Relaxed structures from a DFT study of the reaction SiH(NMe2)3 → SiH(NMe2)2* + NMe2* (dissociative adsorption) on bare TiN(100)

They can include metastable forms and reference structures, such as a clean host or a free molecule. Learned potentials proposed many of the starting structures, and made any amorphous part.

A slab (C6H19N55SiTi52), relaxed in r2SCAN+rVV10 with the first 52 atoms held:
133
Lattice="10.77 0 0 0 10.77 0 0 0 25" pbc="T T F"
N 0 0 6
Ti 2.071 0.414 6
N 4.142 0.828 6
Ti 6.214 1.243 6
N 8.285 1.657 6
Ti 10.356 2.071 6
N 1.657 2.485 6
Ti 3.728 2.9 6
N 5.799 3.314 6
Ti 7.87 3.728 6
N 9.942 4.142 6
Ti 1.243 4.557 6
N 3.314 4.971 6
Ti 5.385 5.385 6
N 7.456 5.799 6
Ti 9.527 6.214 6
N 0.828 6.628 6
Ti 2.9 7.042 6
N 4.971 7.456 6
Ti 7.042 7.87 6
N 9.113 8.285 6
Ti 0.414 8.699 6
N 2.485 9.113 6
Ti 4.557 9.527 6
N 6.628 9.942 6
Ti 8.699 10.356 6
Ti 0 0 8.112
N 2.071 0.414 8.112
Ti 4.142 0.828 8.112
N 6.214 1.243 8.112
Ti 8.285 1.657 8.112
N 10.356 2.071 8.112
Ti 1.657 2.485 8.112
N 3.728 2.9 8.112
Ti 5.799 3.314 8.112
N 7.87 3.728 8.112
Ti 9.942 4.142 8.112
N 1.243 4.557 8.112
Ti 3.314 4.971 8.112
N 5.385 5.385 8.112
Ti 7.456 5.799 8.112
N 9.527 6.214 8.112
Ti 0.828 6.628 8.112
N 2.9 7.042 8.112
Ti 4.971 7.456 8.112
N 7.042 7.87 8.112
Ti 9.113 8.285 8.112
N 0.414 8.699 8.112
Ti 2.485 9.113 8.112
N 4.557 9.527 8.112
Ti 6.628 9.942 8.112
N 8.699 10.356 8.112
N 0.002 0.002 10.231
Ti 2.071 0.424 10.213
N 4.142 0.833 10.232
Ti 6.207 1.272 10.206
N 8.285 1.659 10.231
Ti 10.354 2.072 10.215
N 1.666 2.489 10.239
Ti 7.828 3.725 10.238
N 9.939 4.141 10.238
Ti 1.269 4.559 10.241
Ti 5.376 5.374 10.231
Ti 9.515 6.207 10.226
N 0.828 6.628 10.233
Ti 2.927 7.025 10.238
N 4.974 7.448 10.222
Ti 7.024 7.85 10.237
N 9.109 8.282 10.234
Ti 0.416 8.702 10.211
N 2.487 9.112 10.232
Ti 4.561 9.512 10.231
N 6.628 9.946 10.232
Ti 8.701 10.357 10.215
Ti 3.758 2.932 10.253
N 5.795 3.321 10.287
N 3.319 4.974 10.253
N 7.447 5.792 10.252
Ti 4.128 0.794 12.225
Ti 8.321 1.649 12.228
Ti 1.649 2.461 12.23
Ti 9.969 4.132 12.226
Ti 0.796 6.647 12.224
Ti 9.112 8.301 12.226
Ti 2.462 9.125 12.216
Ti 6.646 9.959 12.216
Ti 0.002 10.768 12.226
N 6.233 1.204 12.308
Ti 3.188 4.967 12.328
Ti 7.554 5.799 12.251
N 2.88 7.059 12.33
Ti 4.962 7.58 12.264
N 2.063 0.413 12.386
N 10.361 2.065 12.387
N 3.725 2.887 12.388
N 7.883 3.723 12.355
N 1.226 4.555 12.413
N 9.524 6.215 12.407
N 7.054 7.875 12.384
N 0.411 8.704 12.388
N 4.55 9.546 12.395
N 8.709 10.353 12.383
Ti 5.819 3.168 12.503
N 5.413 5.384 12.711
H 4.838 7.342 14.238
Si 5.048 5.818 14.335
N 5.96 2.791 14.541
H 4.3 1.472 14.617
H 7.929 1.98 14.684
N 3.385 5.291 14.69
H 5.883 0.686 14.819
H 2.724 7.303 14.813
H 7.799 3.742 14.926
H 7.139 7.513 14.901
C 5.306 1.605 15.043
H 3.683 3.237 14.984
C 7.285 2.798 15.106
H 2 3.786 15.131
H 1.477 6.071 15.098
C 2.528 6.337 15.271
C 3.046 4.027 15.353
N 6.156 5.801 15.636
C 7.101 6.895 15.801
H 8.111 6.507 15.989
H 5.175 1.634 16.139
H 7.272 2.599 16.189
H 3.149 4.105 16.442
H 2.68 6.41 16.356
H 5.417 4.121 16.644
H 6.825 7.539 16.648
C 5.991 5.023 16.848
H 6.967 4.715 17.236
H 5.491 5.605 17.636
